Relaxed structures: Os(0001) on YOF(0001) (rhombohedral oxyfluoride structure)

The metal film is strained to fit the substrate, and the learned potential PET-MAD placed it. DFT then relaxed the substrate's upper half and the film's two nearest planes, with the rest of the film rigid.

The substrate's slab alone (28 F, 28 O and 28 Y atoms), relaxed in r2SCAN+rVV10:
84
Lattice="-1.893 9.8363 0 -7.572 -6.5575 0 0 0 31.0989" pbc="T T F"
F -5.68 -3.28 5.5
F -7.573 -0.001 5.5
F -3.787 -0.001 5.5
F -0.001 -0.001 5.5
F -5.68 3.277 5.5
F -1.894 3.277 5.5
F -3.787 6.556 5.5
Y -7.572 -2.187 6.562
Y -3.787 -2.187 6.562
Y -5.679 1.092 6.562
Y -1.893 1.092 6.562
Y -7.572 4.37 6.562
Y -3.787 4.37 6.562
Y -1.893 7.649 6.562
O -7.573 -4.373 7.126
O -5.68 -1.094 7.126
O -1.894 -1.094 7.126
O -7.573 2.185 7.126
O -3.787 2.185 7.126
O -5.68 5.463 7.126
O -1.894 5.463 7.126
O -7.572 -2.187 8.813
O -3.786 -2.187 8.813
O -5.679 1.092 8.813
O -1.893 1.092 8.813
O -7.572 4.371 8.813
O -3.786 4.371 8.813
O -1.893 7.65 8.813
Y -7.572 -4.372 9.375
Y -5.679 -1.094 9.375
Y -1.893 -1.094 9.375
Y -7.572 2.185 9.375
Y -3.786 2.185 9.375
Y -5.679 5.464 9.375
Y -1.893 5.464 9.375
F -5.679 -3.279 10.426
F -7.572 0 10.426
F -3.786 0 10.426
F 0 0 10.426
F -5.679 3.279 10.426
F -1.893 3.279 10.426
F -3.786 6.557 10.426
F -7.572 -4.372 11.783
F -5.679 -1.093 11.783
F -1.893 -1.093 11.783
F -7.572 2.186 11.783
F -3.786 2.186 11.783
F -5.679 5.465 11.783
F -1.893 5.465 11.783
Y -5.679 -3.28 12.832
Y -7.572 -0.001 12.832
Y -3.786 -0.001 12.832
Y 0 -0.001 12.832
Y -5.679 3.278 12.832
Y -1.893 3.278 12.832
Y -3.786 6.557 12.832
O -7.572 -2.187 13.394
O -3.787 -2.187 13.394
O -5.68 1.092 13.394
O -1.893 1.092 13.394
O -7.572 4.371 13.394
O -3.787 4.371 13.394
O -1.893 7.65 13.394
O -5.68 -3.28 15.077
O -7.573 -0.001 15.077
O -3.787 -0.001 15.077
O -0.001 -0.001 15.077
O -5.68 3.278 15.077
O -1.894 3.278 15.077
O -3.787 6.556 15.077
Y -7.573 -2.187 15.642
Y -3.787 -2.187 15.642
Y -5.68 1.092 15.642
Y -1.894 1.092 15.642
Y -7.573 4.371 15.642
Y -3.787 4.371 15.642
Y -1.894 7.649 15.642
F -7.573 -4.373 16.704
F -5.68 -1.094 16.704
F -1.894 -1.094 16.704
F -7.573 2.185 16.704
F -3.787 2.185 16.704
F -5.68 5.464 16.704
F -1.894 5.464 16.704

The strained film alone (52 Os atoms), relaxed in r2SCAN+rVV10:
52
Lattice="-1.893 9.8363 0 -7.572 -6.5575 0 0 0 31.0989" pbc="T T F"
Os -7.265 -4.985 19.087
Os -5.663 -2.715 19.087
Os -1.295 -0.697 19.087
Os -4.061 -0.445 19.087
Os -6.828 -0.193 19.087
Os -2.46 1.825 19.087
Os -5.226 2.077 19.087
Os -7.993 2.329 19.087
Os -0.858 4.095 19.087
Os -3.625 4.347 19.087
Os -6.391 4.599 19.087
Os -2.023 6.617 19.087
Os -4.79 6.869 19.087
Os -5.809 -4.313 21.145
Os -4.207 -2.043 21.145
Os -6.974 -1.79 21.145
Os -2.605 0.227 21.145
Os -5.372 0.48 21.145
Os -8.139 0.732 21.145
Os -1.004 2.497 21.145
Os -3.77 2.749 21.145
Os -6.537 3.002 21.145
Os -9.304 3.254 21.145
Os -2.168 5.019 21.145
Os -4.935 5.272 21.145
Os -3.333 7.541 21.145
Os -7.265 -4.986 23.272
Os -5.663 -2.716 23.272
Os -1.295 -0.698 23.272
Os -4.062 -0.446 23.272
Os -6.828 -0.194 23.272
Os -2.46 1.824 23.272
Os -5.227 2.076 23.272
Os -7.993 2.328 23.272
Os -0.858 4.094 23.272
Os -3.625 4.346 23.272
Os -6.391 4.598 23.272
Os -2.023 6.616 23.272
Os -4.79 6.868 23.272
Os -5.809 -4.313 25.427
Os -4.207 -2.043 25.427
Os -6.974 -1.791 25.427
Os -2.605 0.227 25.427
Os -5.372 0.479 25.427
Os -8.139 0.731 25.427
Os -1.004 2.497 25.427
Os -3.77 2.749 25.427
Os -6.537 3.001 25.427
Os -9.304 3.253 25.427
Os -2.169 5.019 25.427
Os -4.935 5.271 25.427
Os -3.333 7.541 25.427
